Relaxed structures: Fm-3m LiI(100) on Imma Zn2SnO4(001) [spinel (100)]

2 cells of LiI(100) on 1 of Zn2SnO4(001), with [010] along [100]; the film is strained by +4.5% and +0.2% in the plane and −1.2% along its normal. The learned potential PET-MAD placed the film on the substrate, for up to three pairs of terminations. DFT then relaxed up to 6 Å on each side of the interface, with the rest of the substrate held and the rest of the film rigid, and the same atoms of each slab alone.

The interface (14 I, 14 Li, 48 O, 12 Sn and 24 Zn atoms), relaxed in r2SCAN+rVV10:
112
Lattice="5.9844 0 0 0 6.236 0 0 0 60.48" pbc="T T F"
O 1.336 4.676 7.909
O 4.644 4.676 7.906
O 1.316 1.557 7.972
O 4.663 1.557 7.971
Sn 5.982 3.121 8.118
Sn 5.983 6.23 8.118
Zn 2.992 4.674 9.086
O 5.979 0.104 10.125
Zn 1.52 1.557 10.118
Zn 4.455 1.558 10.113
O 5.981 3.012 10.125
O 2.989 0.082 10.239
O 2.988 3.032 10.24
Zn -0.001 4.676 11.151
O 1.601 1.558 12.285
O 4.383 1.558 12.287
Sn 2.993 3.117 12.29
O 1.602 4.675 12.331
O 4.38 4.677 12.331
Sn 2.992 6.235 12.291
Zn 0 1.559 13.514
O 2.992 3.224 14.33
O 2.992 6.13 14.33
Zn 1.496 4.677 14.457
Zn 4.488 4.677 14.457
O 0 3.224 14.584
O 0 6.13 14.584
Zn 2.992 1.559 15.4
Sn 0 0 16.622
O 1.399 1.559 16.628
O 4.585 1.559 16.628
Sn 0 3.118 16.622
O 1.399 4.677 16.616
O 4.585 4.677 16.616
Zn 2.992 4.677 17.844
O 0 0.106 18.66
O 0 3.013 18.66
Zn 1.496 1.559 18.787
Zn 4.488 1.559 18.787
O 2.992 0.106 18.914
O 2.992 3.013 18.914
Zn 0 4.677 19.73
O 1.593 1.559 20.946
O 4.391 1.559 20.946
Sn 2.992 0 20.952
Sn 2.992 3.118 20.952
O 1.593 4.677 20.958
O 4.391 4.677 20.958
Zn 0 1.559 22.174
O 2.992 3.224 22.99
O 2.992 6.13 22.99
Zn 1.496 4.677 23.117
Zn 4.488 4.677 23.117
O 0 3.224 23.244
O 0 6.13 23.244
Zn 2.992 1.559 24.06
Sn 0 0 25.282
O 1.399 1.559 25.288
O 4.585 1.559 25.288
Sn 0 3.118 25.282
O 1.399 4.677 25.276
O 4.585 4.677 25.276
Zn 2.992 4.677 26.504
O 0.003 0.11 27.316
O 0.003 3.009 27.316
Zn 1.498 1.558 27.433
Zn 4.495 1.561 27.451
O 2.993 0.111 27.557
O 2.99 3.008 27.558
Zn 0.018 4.678 28.37
O 1.603 1.559 29.609
O 4.373 1.562 29.625
Sn 2.974 3.129 29.586
O 1.594 4.682 29.613
O 4.389 4.677 29.561
Sn 2.985 6.229 29.585
Zn 0.032 1.555 30.889
O 3.056 3.28 31.628
Zn 4.683 4.649 31.616
O 3.026 6.088 31.629
O 0.051 3.22 31.929
Zn 1.451 4.706 31.858
O 5.967 6.133 31.941
Zn 3.314 1.56 32.409
Li 0.164 2.996 33.721
Li 5.849 6.231 33.748
I 4.134 1.684 34.844
I 1.712 4.777 34.837
I 1.307 1.619 37.89
I 4.362 4.732 37.922
Li 1.346 4.569 37.976
Li 4.298 1.353 38.131
Li 1.339 1.625 40.88
I 4.332 1.625 40.88
I 1.339 4.743 40.88
Li 4.332 4.743 40.88
I 1.339 1.625 43.828
Li 4.332 1.625 43.828
Li 1.339 4.743 43.828
I 4.332 4.743 43.828
Li 1.339 1.625 46.775
I 4.332 1.625 46.775
I 1.339 4.743 46.775
Li 4.332 4.743 46.775
I 1.341 1.624 49.658
I 4.334 4.742 49.658
Li 4.344 1.643 49.777
Li 1.352 4.761 49.777
Li 1.341 1.636 52.434
Li 4.333 4.754 52.434
I 4.333 1.625 52.677
I 1.341 4.743 52.677

The strained slab of Fm-3m LiI(100) alone (14 I and 14 Li atoms), relaxed in r2SCAN+rVV10:
28
Lattice="5.9844 0 0 0 6.236 0 0 0 30.72" pbc="T T F"
I 4.333 1.647 6.507
I 1.347 4.753 6.506
Li 1.333 1.889 6.773
Li 4.286 4.998 6.758
Li 4.338 1.663 9.406
Li 1.339 4.809 9.402
I 1.344 1.632 9.535
I 4.34 4.752 9.526
Li 1.344 1.646 12.416
I 4.336 1.646 12.416
I 1.344 4.764 12.416
Li 4.336 4.764 12.416
I 1.344 1.646 15.364
Li 4.336 1.646 15.364
Li 1.344 4.764 15.364
I 4.336 4.764 15.364
Li 1.344 1.646 18.312
I 4.336 1.646 18.312
I 1.344 4.764 18.312
Li 4.336 4.764 18.312
I 1.346 1.645 21.195
I 4.338 4.763 21.195
Li 4.349 1.664 21.314
Li 1.357 4.782 21.314
Li 1.345 1.657 23.971
Li 4.337 4.775 23.971
I 4.338 1.646 24.214
I 1.345 4.764 24.214

The interface (14 I, 14 Li, 48 O, 12 Sn and 24 Zn atoms), relaxed in r2SCAN+rVV10:
112
Lattice="5.9844 0 0 0 6.236 0 0 0 60.48" pbc="T T F"
Zn 2.978 4.676 7.874
O 5.98 0.123 8.123
O 5.983 2.992 8.124
O 2.989 0.202 8.313
Zn 1.309 1.557 8.266
Zn 4.669 1.558 8.259
O 2.989 2.913 8.311
Zn 5.981 4.676 8.989
O 1.63 4.675 10.349
Sn 2.992 0.018 10.423
O 1.607 1.558 10.425
O 4.376 1.558 10.426
Sn 2.992 3.098 10.422
O 4.353 4.677 10.352
Zn 0.001 1.558 11.623
O 2.992 3.232 12.455
Zn 1.496 4.677 12.55
Zn 4.488 4.677 12.55
O 2.992 6.123 12.456
O 0 3.224 12.677
O 0 6.13 12.677
Zn 2.992 1.559 13.493
Sn 0 0 14.715
O 1.399 1.559 14.72
O 4.585 1.559 14.72
Sn 0 3.118 14.715
O 1.399 4.677 14.709
O 4.585 4.677 14.709
Zn 2.992 4.677 15.936
O 0 0.106 16.753
O 0 3.013 16.753
Zn 1.496 1.559 16.879
Zn 4.488 1.559 16.879
O 2.992 0.106 17.006
O 2.992 3.013 17.006
Zn 0 4.677 17.823
Sn 2.992 0 19.044
O 1.593 1.559 19.039
O 4.391 1.559 19.039
Sn 2.992 3.118 19.044
O 1.593 4.677 19.05
O 4.391 4.677 19.05
Zn 0 1.559 20.266
O 2.992 3.224 21.082
O 2.992 6.13 21.082
Zn 1.496 4.677 21.209
Zn 4.488 4.677 21.209
O 0 3.224 21.336
O 0 6.13 21.336
Zn 2.992 1.559 22.152
Sn 0 0 23.374
O 1.399 1.559 23.38
O 4.585 1.559 23.38
Sn 0 3.118 23.374
O 1.399 4.677 23.368
O 4.585 4.677 23.368
Zn 2.992 4.677 24.596
O 0 0.106 25.412
O 0 3.013 25.412
Zn 1.496 1.559 25.539
Zn 4.488 1.559 25.539
O 2.992 0.106 25.666
O 2.992 3.013 25.666
Zn 0 4.677 26.482
O 1.6 1.565 27.694
O 4.385 1.554 27.694
Sn 3.003 3.124 27.695
O 1.591 4.67 27.708
O 4.394 4.685 27.708
Sn 2.982 6.231 27.695
Zn 0 1.56 28.924
O 2.993 3.242 29.725
O 2.992 6.113 29.725
Zn 1.469 4.631 29.878
Zn 4.517 4.725 29.878
O 5.925 3.196 30.012
O 0.061 6.16 30.012
Zn 2.993 1.56 30.684
O 4.558 1.479 32.037
O 1.429 1.641 32.037
O 1.357 4.588 31.993
O 4.63 4.768 31.994
Sn 0.091 0.017 32.061
Sn 5.895 3.104 32.06
Li 2.993 4.675 32.983
Li 2.991 1.557 33.406
I 4.733 3.148 34.799
I 1.256 6.191 34.799
I 4.455 0.067 37.879
I 1.547 3.185 37.878
Li 1.454 0.3 38.066
Li 4.548 3.409 38.068
I 1.505 0.065 40.863
Li 4.497 0.065 40.863
Li 1.505 3.183 40.863
I 4.497 3.183 40.863
Li 1.505 0.065 43.811
I 4.497 0.065 43.811
I 1.505 3.183 43.811
Li 4.497 3.183 43.811
I 1.505 0.065 46.759
Li 4.497 0.065 46.759
Li 1.505 3.183 46.759
I 4.497 3.183 46.759
I 4.499 0.064 49.642
I 1.507 3.182 49.642
Li 1.518 0.083 49.761
Li 4.51 3.201 49.761
Li 4.499 0.076 52.418
Li 1.507 3.194 52.418
I 1.507 0.065 52.661
I 4.499 3.183 52.661
